Relaxed surfaces of NaLi2Rh5In4F30 (P-3)

Miller indices refer to the conventional cell with roughly a = 5.1 Å, c = 23.7 Å. A slab's termination, or an adsorbate's site, needn't be the most stable one. Unless it was free, the lattice is the bulk crystal's, which may come from another functional.

A (0001) slab (60 F, 8 In, 4 Li, 2 Na and 10 Rh atoms), relaxed in r2SCAN:
84
Lattice="5.1045 0 0 0 8.8412 0 0 0 38.447" pbc="T T F"
Na 0.055 0.021 7.749
F 1.678 6.119 8.745
F 4.182 1.588 8.809
F 1.527 2.787 8.767
F 4.333 4.323 8.808
F 4.175 7.258 8.781
F 1.94 8.83 8.756
Li 0.026 5.804 9.482
Li 2.532 1.547 9.687
Rh 5.08 2.932 9.886
Rh 2.576 7.374 9.882
F 0.872 1.458 11.012
F 3.382 2.923 11.038
F 0.823 4.416 10.991
F 3.383 5.917 11.025
F 0.889 7.386 11.004
F 3.425 8.83 11.039
In 2.528 4.422 12.199
In 0.024 8.838 12.238
F 1.677 0.073 13.483
F 4.227 1.395 13.482
F 1.788 2.947 13.467
F 4.183 4.506 13.46
F 1.637 5.81 13.46
F 4.351 7.371 13.477
In 2.563 1.484 14.722
In 5.094 5.884 14.719
F 0.858 1.586 15.916
F 3.502 2.903 15.917
F 0.761 4.365 15.915
F 3.396 5.999 15.916
F 0.94 7.304 15.914
F 3.305 8.789 15.917
Rh 0.005 2.948 17.073
Rh 2.547 7.367 17.07
F 4.314 1.474 18.139
F 1.677 2.999 18.142
F 4.226 4.369 18.142
F 1.762 5.891 18.141
F 4.221 7.422 18.139
F 1.666 8.79 18.138
Rh 5.101 0 19.222
Rh 2.556 4.42 19.225
F 3.43 0.051 20.305
F 0.876 1.422 20.305
F 3.343 2.947 20.308
F 0.886 4.472 20.309
F 3.436 5.84 20.308
F 0.79 7.371 20.306
Rh 2.547 1.473 21.374
Rh 0.005 5.895 21.377
F 1.791 0.056 22.532
F 4.154 1.518 22.53
F 1.694 2.835 22.531
F 4.352 4.473 22.53
F 1.612 5.958 22.532
F 4.261 7.263 22.531
In 5.094 2.937 23.725
In 2.563 7.378 23.728
F 0.764 1.474 24.98
F 3.429 3.025 24.965
F 0.875 4.347 24.964
F 3.306 5.891 24.97
F 0.915 7.452 24.987
F 3.474 8.756 24.987
In 2.528 4.424 26.209
In 0.025 8.84 26.248
F 4.275 1.498 27.409
F 1.68 2.963 27.435
F 4.232 4.432 27.408
F 1.663 5.876 27.443
F 4.274 7.344 27.422
F 1.729 0.004 27.456
Rh 2.577 1.488 28.561
Rh 5.081 5.888 28.565
Li 0.02 2.873 28.76
Li 2.526 7.458 28.965
F 3.324 0.097 29.639
F 3.475 2.833 29.638
F 1.025 1.633 29.68
F 0.613 4.432 29.691
F 3.482 6.004 29.666
F 0.874 7.143 29.702
Na 2.497 4.4 30.698

A (11-20) slab (120 F, 16 In, 8 Li, 4 Na and 20 Rh atoms), relaxed in r2SCAN:
168
Lattice="8.8412 0 0 0 23.627 0 0 0 24.3762" pbc="T T F"
F 6.467 15.956 6.566
F 0.643 7.264 6.658
F 1.443 22.694 6.792
F 7.926 1.763 7.222
F 5.786 19.89 7.266
F 2.813 20.005 7.412
F 8.763 20.389 7.409
F 6.269 4.528 7.48
F 2.963 14.56 7.491
Li 0.256 0.341 7.593
F 3.088 5.857 7.622
F 3.088 10.838 7.638
F 8.697 10.767 7.627
F 5.926 10.752 7.74
F 0.141 14.952 7.654
F 5.046 2.374 7.875
Li 7.152 20.904 8.029
In 7.379 16.221 8.241
Rh 1.436 21.342 8.182
In 1.572 7.224 8.345
In 4.361 18.96 8.274
Rh 6.896 2.827 8.501
In 4.436 4.53 8.473
Rh 7.433 9.683 8.504
Rh 1.544 13.822 8.496
Na 4.508 0.149 8.606
Rh 4.429 11.778 8.571
F 5.821 17.552 8.826
F 0.09 22.574 8.909
F 8.692 17.581 9.041
F 5.998 22.127 9.032
F 2.959 22.284 9.037
F 3.101 17.533 9.063
F 8.623 3.556 9.201
F 0.038 8.478 9.152
F 2.867 3.572 9.348
F 2.906 8.419 9.346
F 6.034 8.41 9.266
F 5.942 12.904 9.324
F 2.96 12.802 9.421
F 8.827 12.944 9.429
F 7.129 1.345 9.748
F 1.474 20.057 9.795
F 5.822 3.762 9.895
F 1.313 5.925 9.913
F 4.49 6.083 9.876
F 1.606 15.125 9.91
F 7.298 19.974 9.891
F 7.304 15.199 10.043
F 4.376 20.043 10.041
F 1.631 1.316 10.079
F 4.395 10.651 10.147
F 4.575 15.172 10.084
F 7.369 6.015 10.199
F 7.408 10.626 10.192
F 1.436 10.676 10.205
F 4.376 1.368 10.399
In 0.038 18.856 10.69
Rh 5.896 21.178 10.74
Li 2.967 21.562 10.727
In 3.057 16.375 10.807
Na 0.011 0.074 10.934
In 8.788 4.701 10.925
In 5.849 7.217 10.943
Rh 5.962 14.032 10.923
Rh 2.88 2.43 11.027
Rh 2.92 9.59 10.961
Rh 8.82 11.783 11.001
Li 5.916 2.114 11.092
F 1.514 17.589 11.437
F 4.522 22.322 11.476
F 7.264 22.263 11.577
F 4.333 8.433 11.719
F 4.498 12.973 11.737
F 1.612 22.276 11.738
F 1.398 3.544 11.83
F 1.578 8.428 11.843
F 1.417 12.911 11.796
F 7.377 12.922 11.776
F 4.352 17.654 11.789
F 7.55 17.651 11.764
F 7.386 3.466 11.898
F 7.299 8.375 11.89
F 4.274 3.582 11.994
F 0.147 20.045 12.382
F 2.842 15.199 12.533
F 5.962 15.251 12.486
F 3.023 20.083 12.546
F 5.876 20.161 12.478
F 2.809 1.351 12.638
F 0.069 5.973 12.587
F 5.712 5.976 12.613
F 3.004 10.716 12.58
F 5.884 10.705 12.601
F 8.763 10.654 12.64
F 0.088 15.194 12.658
F 5.998 1.364 12.799
F 8.74 1.305 12.901
F 2.906 6.038 12.939
Rh 1.54 21.197 13.35
Li 7.346 21.513 13.284
Rh 4.442 11.844 13.375
Rh 1.501 14.037 13.415
In 7.413 16.41 13.433
Na 4.41 23.553 13.443
Rh 7.3 9.595 13.453
In 4.474 18.926 13.452
Li 1.453 2.065 13.649
Rh 7.366 2.449 13.637
In 1.363 7.252 13.569
In 4.382 4.771 13.686
F 0.045 22.259 13.977
F 0.025 12.976 14.23
F 2.985 12.951 14.171
F 5.854 13.001 14.184
F 5.892 17.612 14.177
F 0.045 3.584 14.335
F 5.958 8.428 14.333
F 8.687 8.455 14.292
F 2.79 22.311 14.298
F 5.964 3.653 14.486
F 2.814 8.502 14.466
F 8.772 17.544 14.5
F 3.108 17.702 14.463
F 7.44 19.865 14.482
F 2.946 3.57 14.581
F 6.133 22.282 14.628
F 4.435 10.683 14.947
F 1.461 10.825 14.955
F 1.515 15.208 15.03
F 1.554 20.055 15.029
F 7.32 10.723 15.052
F 7.227 15.217 15.11
F 4.382 15.149 15.224
F 4.639 20.071 15.175
F 1.462 1.343 15.34
F 7.264 1.5 15.344
F 4.57 6.046 15.335
F 1.32 6.094 15.313
F 4.33 1.053 15.467
F 7.441 6.075 15.55
Rh 8.833 11.849 15.806
Na 8.754 23.478 15.77
Rh 2.876 9.805 15.881
Rh 5.828 13.944 15.872
In 8.826 19.097 15.903
Rh 6.365 20.799 15.875
In 2.849 16.403 16.031
In 0.059 4.667 16.102
In 5.883 7.406 16.135
Rh 2.984 2.285 16.194
Li 6.11 2.723 16.347
F 8.216 21.253 16.501
F 7.336 12.875 16.636
F 4.28 8.675 16.722
F 1.333 12.789 16.738
F 4.565 12.86 16.75
F 1.332 17.77 16.754
Li 4.164 23.286 16.783
F 1.458 9.067 16.885
F 6.993 19.099 16.897
F 4.499 3.238 16.967
F 1.607 3.622 16.964
F 7.476 3.737 17.11
F 5.336 21.864 17.154
F 2.978 0.933 17.584
F 3.778 16.363 17.718
F 6.795 7.671 17.81

A (10-13) slab (90 F, 12 In, 6 Li, 3 Na and 15 Rh atoms), relaxed in r2SCAN with the first 47 atoms held:
126
Lattice="5.1045 0 0 2.5522 27.0945 0 0 0 27.3308" pbc="T T F"
Li 5.104 21.056 11.517
F 0.79 6.199 11.625
Na 2.552 18.44 11.738
F 1.762 3.586 11.851
Li 5.104 15.823 11.959
F 0.756 0.898 12.093
F 4.347 25.168 12.131
F 3.418 22.329 12.211
F 3.409 16.429 12.435
F 4.246 13.848 12.516
F 4.359 19.645 12.476
F 3.453 10.952 12.695
F 4.253 8.085 12.81
F 3.432 5.451 12.958
Rh 2.552 14.821 13.086
F 4.222 2.84 13.18
In 5.104 12.086 13.241
In 2.552 9.182 13.301
F 3.497 0.177 13.379
Rh 5.104 6.41 13.435
F 5.933 21.601 13.508
F 6.762 24.405 13.491
F 6.054 15.797 13.561
Rh 2.552 3.81 13.665
F 5.999 10.31 13.84
F 1.724 13.114 13.823
F 6.707 18.918 13.77
Rh 5.104 1.211 13.896
F 1.607 7.444 13.952
In 5.104 25.533 14.03
In 2.552 22.629 14.089
F 0.882 4.781 14.151
Rh 5.104 19.894 14.244
F 1.672 2.17 14.373
F 3.403 26.63 14.52
F 4.204 23.763 14.635
F 3.411 20.867 14.815
F 3.298 15.071 14.855
F 4.247 18.286 14.896
F 4.239 12.386 15.12
F 4.348 6.723 15.238
F 3.31 9.547 15.2
Li 2.552 18.892 15.372
F 3.342 4.035 15.48
Na 5.104 16.276 15.593
F 4.315 1.422 15.706
Li 2.552 13.659 15.814
F 4.461 16.162 7.326
F 3.266 8.095 7.831
Li 2.908 17.011 7.86
F 6.428 17.998 8.051
F 3.845 12.446 8.2
F 1.93 15.471 8.558
F 6.887 21.718 8.593
F 3.828 2.116 8.809
Na 5.581 19.839 8.817
F 6.257 12.829 8.892
F 0.98 7.296 9.006
F 1.538 10.008 8.954
Rh 5.385 16.616 8.993
F 3.928 17.901 9.237
F 1.867 4.7 9.333
F 1.206 2.144 9.455
In 5.06 11.267 9.527
In 2.833 13.811 9.491
F 3.421 23.715 9.526
F 3.937 26.539 9.535
Rh 2.556 8.372 9.55
Rh 5.239 5.724 9.819
F 4.122 21.016 9.934
F 4.109 9.511 10.017
F 4.382 15.154 9.964
F 6.584 26.01 9.993
In 4.982 0.81 10.16
Rh 2.737 3.111 10.202
F 3.554 6.76 10.224
In 4.923 24.868 10.236
Rh 2.543 22.064 10.315
F 3.582 12.289 10.635
F 4.392 4.086 10.684
F 5.972 23.157 10.747
F 6.091 17.128 10.775
F 6.731 20.438 10.895
F 3.313 1.466 11.143
F 1.79 14.481 11.234
F 1.807 8.767 11.428
F 5.959 11.585 11.404
F 5.937 25.849 15.874
F 6.881 23.071 15.951
F 5.911 20.219 16.056
F 5.949 14.179 16.302
F 1.658 11.534 16.414
F 6.729 17.626 16.411
F 1.735 6.025 16.663
F 4.203 22.333 16.733
F 0.872 3.357 16.764
Rh 5.102 12.593 17.008
F 1.68 0.693 17.056
In 5.071 6.896 17.143
In 2.665 9.914 17.095
F 0.996 8.71 17.227
Rh 2.516 4.292 17.32
F 3.309 19.591 17.291
F 3.624 25.08 17.308
F 3.525 13.568 17.405
Rh 5.107 1.701 17.5
F 3.95 16.932 17.709
F 3.565 8.155 17.804
F 4.258 10.895 17.807
In 2.709 23.308 17.837
Rh 5.204 26.18 17.764
In 4.92 20.767 17.889
F 3.425 2.684 18.029
F 4.13 5.315 17.954
Rh 2.405 17.998 18.169
F 4.26 0.112 18.276
F 6.203 24.549 18.38
F 6.605 21.757 18.459
F 5.911 12.713 18.689
F 5.84 19.073 18.714
F 1.7 4.698 18.979
F 6.566 16.559 18.993
F 3.912 22.143 19.169
Li 4.888 17.31 19.288
F 4.498 26.459 19.481
F 3.376 18.377 19.8

A (10-12) slab (90 F, 12 In, 6 Li, 3 Na and 15 Rh atoms), relaxed in r2SCAN with the first 80 atoms held:
126
Lattice="5.1045 0 0 0 25.227 0 0 0 31.1274" pbc="T T F"
F 0.945 4.331 11.695
F 3.435 8.999 11.755
Rh 2.552 5.432 12.049
Li 0 18.027 12.042
F 4.359 21.883 11.968
F 0.758 13.869 12.063
F 1.658 1.516 12.245
F 4.224 6.453 12.374
F 3.409 18.699 12.419
F 1.796 11.084 12.533
In 0 2.713 12.605
F 0.828 23.974 12.69
F 3.403 3.872 12.922
F 4.246 16.16 12.894
In 2.552 25.079 13.107
F 0.79 8.465 13.182
Rh 2.552 17.209 13.309
F 1.602 21.363 13.359
F 4.204 1.056 13.473
F 3.453 13.326 13.514
F 0.95 18.247 13.628
Rh 0 22.4 13.678
F 1.762 5.917 13.805
In 0 14.53 13.88
F 4.253 10.51 14.065
F 3.411 23.449 14.094
F 1.724 15.635 14.298
In 2.552 11.669 14.383
F 0.756 3.298 14.455
F 3.432 7.929 14.613
F 4.247 20.91 14.568
F 0.894 12.866 14.743
F 1.795 0.513 14.924
Rh 0 8.95 14.938
Li 2.552 21.582 14.945
F 3.298 17.726 15.019
F 4.222 5.383 15.233
F 1.607 10.051 15.292
F 0.866 22.946 15.437
Rh 2.552 6.416 15.564
Na 0 19.03 15.564
F 4.239 15.114 15.69
F 3.497 2.781 15.835
F 0.882 7.45 15.895
F 1.807 20.334 16.109
Rh 0 3.883 16.189
F 3.31 12.32 16.203
Li 2.552 16.478 16.182
F 4.21 25.193 16.385
F 1.672 4.904 16.514
F 0.857 17.15 16.559
In 2.552 1.164 16.745
F 4.348 9.535 16.673
F 3.38 22.425 16.83
F 1.694 14.611 17.034
F 0.851 2.322 17.062
In 0 23.529 17.247
F 3.342 6.916 17.322
Rh 0 15.66 17.449
F 4.155 19.813 17.499
F 1.652 24.733 17.614
F 0.9 11.777 17.654
F 3.502 16.697 17.769
Rh 2.552 20.851 17.818
F 4.315 4.368 17.945
In 2.552 12.981 18.02
F 1.701 8.961 18.206
F 0.859 21.899 18.234
F 4.276 14.086 18.438
In 0 10.12 18.523
F 3.308 1.749 18.595
F 1.695 19.361 18.708
F 0.88 6.38 18.754
F 3.446 11.317 18.883
Rh 2.552 7.401 19.079
Li 0 20.033 19.086
F 4.347 24.191 19.064
F 0.745 16.177 19.159
F 1.67 3.834 19.373
F 4.159 8.502 19.432
F 4.31 17.881 7.547
Li 2.764 18.908 7.924
F 1.13 19.806 8.092
F 3.77 14.265 8.763
F 1.828 17.351 8.764
F 3.189 9.875 9.099
Rh 0.16 18.503 9.12
F 1.075 14.73 9.373
F 3.715 19.646 9.38
In 2.745 15.79 9.848
F 1.508 11.994 9.887
In 4.977 13.3 10.245
F 4.348 17.068 10.226
F 3.307 4.782 10.434
F 0.866 9.407 10.433
Rh 2.497 10.466 10.745
F 0.925 19.153 10.809
F 4.098 11.596 11
F 1.654 6.902 11.081
F 3.446 14.39 11.198
Rh 0.002 7.966 11.444
Na 2.671 20.462 11.365
F 1.75 16.626 11.547
F 3.355 21.434 19.581
Rh 5.103 4.867 19.683
Na 2.433 17.597 19.762
F 1.658 23.67 19.929
F 3.45 5.93 20.046
F 1.006 1.237 20.127
F 4.179 18.907 20.318
Rh 2.607 2.367 20.383
F 4.239 3.425 20.695
F 1.797 8.051 20.694
F 0.757 20.992 20.902
In 0.128 24.76 20.882
F 3.596 0.839 21.24
In 2.36 22.27 21.279
F 1.389 18.414 21.747
F 4.029 23.33 21.754
F 1.915 2.958 22.028
Rh 4.944 19.557 22.007
F 3.276 20.708 22.363
F 1.334 23.795 22.365
F 3.974 18.253 23.035
Li 2.34 19.152 23.204
F 0.795 20.178 23.581

A (10-13) slab (90 F, 12 In, 6 Li, 3 Na and 15 Rh atoms), relaxed in r2SCAN with the first 50 atoms held:
126
Lattice="5.1045 0 0 2.5522 27.0945 0 0 0 27.5955" pbc="T T F"
F 4.239 12.386 11.53
F 4.348 6.723 11.648
F 3.31 9.547 11.609
Li 2.552 18.892 11.781
F 3.342 4.035 11.889
Na 5.104 16.276 12.003
F 4.315 1.422 12.116
Li 2.552 13.659 12.224
F 6.899 23.005 12.396
F 5.861 25.829 12.358
F 5.97 20.165 12.476
F 5.962 14.266 12.699
F 1.807 17.481 12.74
F 1.694 11.684 12.78
F 0.9 8.789 12.96
F 1.701 5.921 13.075
F 0.88 3.287 13.222
F 1.67 0.676 13.445
Rh 5.104 12.657 13.351
In 2.552 9.923 13.506
In 5.104 7.018 13.565
F 3.497 25.107 13.643
Rh 2.552 4.246 13.699
F 3.502 13.634 13.825
F 3.38 19.437 13.773
F 4.21 22.241 13.756
Rh 5.104 1.647 13.93
F 4.155 16.754 14.035
F 3.446 8.146 14.104
F 4.276 10.951 14.088
F 4.159 5.28 14.217
Rh 5.104 26.142 14.161
In 2.552 23.37 14.295
F 3.435 2.617 14.415
In 5.104 20.465 14.354
Rh 2.552 17.731 14.509
F 4.224 0.006 14.638
F 5.956 24.466 14.785
F 6.756 21.599 14.9
F 5.85 12.907 15.12
F 5.963 18.703 15.08
F 1.695 16.122 15.161
F 1.687 10.223 15.384
F 1.796 4.559 15.503
F 0.758 7.383 15.464
Li 5.104 16.729 15.636
F 0.79 1.871 15.744
Na 2.552 14.112 15.858
F 4.315 26.353 15.971
Li 5.104 11.496 16.079
F 6.029 17.39 7.52
F 1.76 14.298 7.815
F 0.633 6.027 8.048
Li 5.525 15.86 8.121
Na 2.772 18.122 8.273
F 1.221 10.462 8.423
F 3.67 16.082 8.705
F 4.296 13.462 8.891
F 4.249 19.768 8.883
F 1.278 0.011 9.068
F 3.663 10.722 9.068
F 3.997 7.919 9.214
F 3.494 5.198 9.266
Rh 2.705 14.598 9.44
F 4.393 2.581 9.61
F 3.754 0.013 9.739
In 2.396 9.254 9.734
In 5.262 11.81 9.71
Rh 5.058 6.308 9.772
F 5.939 21.63 9.752
F 6.506 24.407 9.823
F 6.318 15.7 9.937
Rh 2.666 3.624 10.084
F 1.492 7.463 10.21
F 6.695 18.968 10.175
F 1.786 12.995 10.266
F 4.012 23.88 10.258
In 4.986 25.735 10.406
Rh 0.187 0.981 10.458
F 0.991 4.698 10.457
In 2.372 22.685 10.486
Rh 5.092 19.958 10.58
F 5.99 10.229 10.845
F 1.828 1.983 10.941
F 3.428 21.046 11.109
F 3.479 14.938 11.198
F 4.233 18.36 11.257
F 3.339 26.448 11.397
F 4.291 20.958 16.206
F 3.305 23.78 16.166
F 3.337 18.085 16.34
F 4.345 3.962 16.457
F 3.4 12.022 16.6
F 4.151 15.483 16.713
F 3.27 1.347 16.91
F 4.23 9.335 16.921
F 6.694 20.232 16.986
Rh 2.507 10.451 17.295
Rh 4.923 2.322 17.399
In 2.681 4.625 17.441
In 5.306 7.656 17.376
F 6.664 25.757 17.377
F 3.641 6.5 17.614
F 5.834 17.457 17.576
F 6.132 23.003 17.597
F 6.029 11.456 17.684
Rh 4.982 26.799 17.769
F 6.457 14.797 18.041
F 1.357 3.277 18.138
F 1.171 5.967 18.063
In 2.325 18.677 18.13
In 5.201 21.226 18.084
Rh 2.574 24.144 18.05
F 1.653 8.794 18.196
F 0.696 0.727 18.257
Rh 4.918 15.885 18.469
F 3.611 22.521 18.627
F 4.147 25.228 18.585
F 3.972 19.706 18.741
F 3.835 3.304 18.794
F 3.254 16.989 18.989
F 3.953 14.458 19.319
F 6.396 20.044 19.416
Li 2.312 15.311 19.564
F 6.983 24.407 19.775
F 5.878 16.282 20.109

A (2-1-12) slab (150 F, 20 In, 10 Li, 5 Na and 25 Rh atoms), relaxed in r2SCAN with the first 106 atoms held:
210
Lattice="8.8412 0 0 0 24.1721 0 0 0 29.3384" pbc="T T F"
F 1.592 0.483 11.635
Rh 5.894 20.655 11.647
F 4.367 0.46 11.744
Rh 7.368 8.903 11.72
Li 2.947 20.97 11.716
F 4.342 16.98 11.775
F 7.45 16.982 11.769
F 5.949 14.442 11.95
F 2.838 14.422 12.041
F 0.054 14.402 12.134
F 8.787 7.614 12.215
Rh 4.421 11.008 12.174
Na 0 23.094 12.174
F 6.003 7.594 12.308
F 2.892 7.574 12.399
Li 5.894 1.046 12.633
F 1.391 5.035 12.58
F 4.5 5.036 12.574
Rh 1.474 13.113 12.629
F 4.474 21.557 12.605
Rh 2.947 1.361 12.701
F 7.371 5.006 12.714
F 7.25 21.533 12.714
F 1.538 21.513 12.805
In 7.368 15.412 13.126
F 2.929 19.196 13.058
F 5.916 19.195 13.065
F 8.837 19.189 13.095
In 0 3.618 13.189
F 2.948 11.901 13.175
F 0.052 11.881 13.266
F 5.841 11.882 13.264
F 4.369 9.596 13.578
F 7.421 9.596 13.58
F 4.425 2.289 13.749
In 5.894 6.065 13.718
F 1.472 9.577 13.668
In 4.421 17.859 13.655
F 1.491 2.281 13.786
F 7.346 2.282 13.779
F 2.883 24.136 14.039
F 5.891 16.472 14.13
Rh 1.474 20.116 14.142
F 6.012 24.116 14.13
Rh 2.947 8.364 14.214
Li 7.368 20.431 14.21
F 8.788 24.093 14.239
F 3.03 16.443 14.264
F 8.762 16.441 14.27
F 1.528 13.903 14.444
F 7.259 13.883 14.536
F 4.475 13.863 14.629
F 4.366 7.075 14.709
Rh 0 10.469 14.669
Na 4.421 22.555 14.669
F 1.583 7.055 14.802
F 7.313 7.035 14.894
Li 1.474 0.508 15.128
F 0.079 4.497 15.069
F 5.812 4.496 15.075
Rh 5.894 12.574 15.124
F 0.054 21.018 15.1
Rh 7.368 0.822 15.196
F 2.951 4.467 15.208
F 2.829 20.994 15.209
F 5.959 20.975 15.299
In 2.947 14.873 15.621
F 4.417 18.65 15.589
F 1.495 18.656 15.559
F 7.35 18.657 15.553
In 4.421 3.079 15.684
F 7.369 11.362 15.67
F 1.42 11.343 15.758
F 4.473 11.342 15.761
F 3 9.057 16.075
F 8.789 9.057 16.073
In 0 17.32 16.149
F 0.004 1.75 16.244
In 1.474 5.526 16.212
F 5.893 9.038 16.163
F 2.925 1.743 16.274
F 5.912 1.742 16.28
F 7.303 23.597 16.534
F 1.47 15.933 16.625
Rh 5.894 19.577 16.637
F 1.592 23.577 16.624
Rh 7.368 7.825 16.709
Li 2.947 19.892 16.705
F 4.367 23.554 16.733
F 4.342 15.902 16.764
F 7.45 15.904 16.758
F 5.949 13.364 16.939
F 2.838 13.345 17.031
F 0.054 13.324 17.124
F 8.787 6.536 17.204
Rh 4.421 9.93 17.164
Na 0 22.016 17.164
F 6.003 6.516 17.297
F 2.892 6.496 17.389
F 1.391 3.957 17.57
F 4.5 3.958 17.564
Rh 1.474 12.035 17.619
F 4.474 20.479 17.594
Li 5.894 24.141 17.623
Rh 2.947 0.283 17.691
F 7.25 20.455 17.703
F 0.03 5.716 7.233
F 6.301 6.917 7.548
F 3.481 8.355 7.745
F 1.623 22.798 8.046
F 2.821 20.389 8.202
F 0.027 20.497 8.216
F 5.756 12.868 8.389
In 7.509 5.459 8.571
In 5.439 8.412 8.589
F 7.222 3.446 8.671
F 1.592 10.675 8.709
F 4.618 10.291 8.869
F 8.667 1.158 9.133
F 5.775 1.199 9.182
Rh 1.516 21.302 9.158
Li 7.569 21.19 9.345
Rh 2.916 9.359 9.434
F 7.1 14.95 9.5
Rh 0.029 11.592 9.643
F 5.664 5.394 9.663
F 4.221 14.978 9.711
F 1.308 16.955 9.715
F 1.405 8.143 9.844
F 7.14 8.192 9.775
Na 4.577 23.491 9.781
Rh 7.25 2.001 10.115
Rh 5.841 13.684 10.086
Li 1.182 1.519 10.231
F 2.825 5.427 10.151
F 8.719 5.692 10.211
F 4.182 7.987 10.166
F 6.064 21.958 10.201
F 0.083 22.173 10.179
F 2.881 22.163 10.276
F 1.445 19.724 10.527
F 7.326 12.457 10.565
F 7.408 19.615 10.621
In 4.349 4.205 10.746
F 4.425 12.39 10.779
F 1.453 12.567 10.751
In 2.821 16.057 10.775
F 4.431 19.766 10.755
F 2.936 2.74 11.114
F 8.746 10.119 11.062
F 8.821 2.865 11.199
In 1.452 6.616 11.246
F 5.894 10.097 11.168
F 2.85 10.199 11.206
In 0.132 18.276 11.171
F 5.821 2.909 11.261
F 7.26 0.597 11.453
F 1.541 17.039 12.138
F 7.3 3.899 17.201
F 1.581 20.342 17.885
F 5.992 10.739 18.132
In 7.39 14.322 18.092
F 3.021 18.029 18.078
F 0.02 18.073 18.139
In 8.71 2.662 18.167
F 2.947 10.841 18.171
F 5.905 18.198 18.225
F 0.095 10.819 18.277
F 4.411 1.173 18.583
In 6.02 4.881 18.564
F 7.388 8.371 18.587
F 4.416 8.549 18.559
In 4.492 16.733 18.593
F 1.433 1.324 18.717
F 7.397 1.215 18.811
F 1.515 8.481 18.773
F 0.122 15.246 19.127
Li 7.659 19.42 19.108
F 5.96 22.947 19.063
F 2.778 23.152 19.137
F 4.659 12.951 19.172
F 6.016 15.512 19.187
Rh 1.592 18.937 19.224
F 8.758 22.938 19.159
Rh 3 7.255 19.252
F 7.436 12.796 19.494
F 7.533 3.983 19.624
F 4.62 5.96 19.627
F 1.701 12.747 19.564
Na 4.264 21.619 19.557
Rh 8.812 9.346 19.695
F 3.177 15.544 19.675
F 1.742 5.988 19.838
Rh 5.925 11.579 19.904
Li 1.272 23.92 19.993
F 3.066 19.739 20.156
F 0.174 19.78 20.206
Rh 7.325 23.809 20.18
F 4.223 10.648 20.47
F 7.25 10.263 20.629
In 3.403 12.527 20.749
F 1.62 17.493 20.667
In 1.333 15.479 20.767
F 3.085 8.071 20.95
F 8.814 0.441 21.123
F 6.02 0.55 21.136
F 7.218 22.312 21.293
F 5.361 12.583 21.593
F 2.54 14.022 21.791
F 8.811 15.222 22.106

A (01-13) slab (90 F, 12 In, 6 Li, 3 Na and 15 Rh atoms), relaxed in r2SCAN with the first 49 atoms held:
126
Lattice="5.1045 0 0 -2.5522 27.0945 0 0 0 26.4761" pbc="T T F"
Li 2.552 1.174 11.087
In 0 4.189 11.084
F 1.701 16.126 11.268
F 0.758 18.926 11.265
F 4.247 0.452 11.356
F 1.724 21.773 11.357
Rh 2.552 12.465 11.508
F 3.38 3.158 11.658
F 3.403 8.805 11.748
F 0.857 24.478 11.659
F 4.347 6.004 11.751
In 0 20.741 11.932
Li 2.552 23.757 11.929
F -0.882 11.546 12.084
F 3.342 14.131 12.261
In 0 7.815 12.428
F -0.945 16.767 12.41
F -1.652 19.685 12.616
F -0.866 22.501 12.654
F 1.807 1.257 12.791
F -1.602 25.11 12.785
F 0.859 3.891 12.966
Rh 2.552 15.786 13.024
F 1.658 6.768 13.111
F 0.756 9.606 13.175
F 1.672 12.215 13.277
Na 0 0 13.435
Rh 0 24.197 13.372
Rh 2.552 2.897 13.499
F 0.88 14.879 13.594
F 1.796 17.488 13.696
Rh 0 11.309 13.847
F 0.894 20.327 13.76
F 1.694 23.203 13.905
F 4.155 1.984 14.085
F 0.745 25.837 14.08
F 3.418 4.593 14.216
F 4.204 7.41 14.255
In 2.552 19.279 14.442
F 3.497 10.328 14.46
F -0.79 12.963 14.609
F 3.435 15.549 14.787
Li 0 3.338 14.941
In 2.552 6.353 14.939
F -0.851 18.289 15.123
F -1.795 21.09 15.12
F 1.695 2.616 15.211
F -0.828 23.937 15.212
Rh 0 14.629 15.363
F 2.264 17.87 6.216
F 1.923 5.056 6.965
F 2.278 9.808 6.998
F -0.818 19.675 7.684
F -1.681 22.35 7.838
F 0.699 1.069 7.97
In 2.598 18.609 7.961
F 1.037 7.705 8.059
Li -0.109 21.307 8.096
Rh 0.911 9.709 8.244
F 0.795 11.743 8.293
F 1.625 14.285 8.393
In 2.404 5.969 8.57
F 1.68 20.383 8.721
F 0.971 17.546 8.782
F 0.914 22.883 8.854
F 1.752 26.211 9.011
Rh 0.137 13.446 9.154
F 3.457 1.69 9.279
F 4.073 4.855 9.326
F 3.416 7.602 9.256
F -0.847 10.011 9.302
Rh 2.53 22.044 9.487
Na -0.016 24.922 9.537
Rh -0.05 0.737 9.613
F -0.571 15.207 9.73
F 3.463 12.659 9.774
F -1.678 17.953 9.781
Rh 2.553 9.24 9.96
F -0.892 21.084 10.085
F -1.837 23.681 10.218
F -1.015 26.892 10.217
F 0.823 2.434 10.348
F 1.557 5.332 10.338
In 0.019 17.083 10.535
F 0.999 8.218 10.663
F 1.732 10.823 10.812
F 0.891 13.37 10.932
F -1.664 26.666 15.536
F 0.884 5.266 15.595
F 1.779 8.132 15.624
F 0.877 10.952 15.585
In 2.582 22.925 15.761
F 1.659 13.638 15.894
Li 0.073 25.876 15.938
F 0.825 16.298 16.06
In 2.569 9.943 16.293
F 1.521 19.092 16.268
F 0.861 21.941 16.416
F 1.761 24.668 16.529
F 4.294 3.475 16.664
F 3.564 0.211 16.764
F 3.427 6.097 16.85
F -0.824 8.94 16.92
Rh -0.014 17.876 16.887
F 3.351 11.704 17.029
F -0.884 14.297 17.083
Na 2.523 2.142 17.236
Rh -2.435 26.369 17.24
Rh -0.01 5.079 17.418
F -1.516 16.912 17.355
Rh 2.497 13.426 17.623
F -1.72 22.345 17.641
F -0.834 25.342 17.622
F -0.916 19.503 17.668
F 0.841 0.862 17.988
F 1.54 4.089 18.051
In -0.053 21.258 18.09
F 0.944 6.676 18.204
F 1.819 9.46 18.169
F 1.069 12.429 18.315
F 1.824 14.997 18.33
F 0.863 17.668 18.505
Li 2.51 5.545 18.559
In -0.031 8.633 18.89
F 4.145 4.943 19.098
F 0.999 21.627 19.645
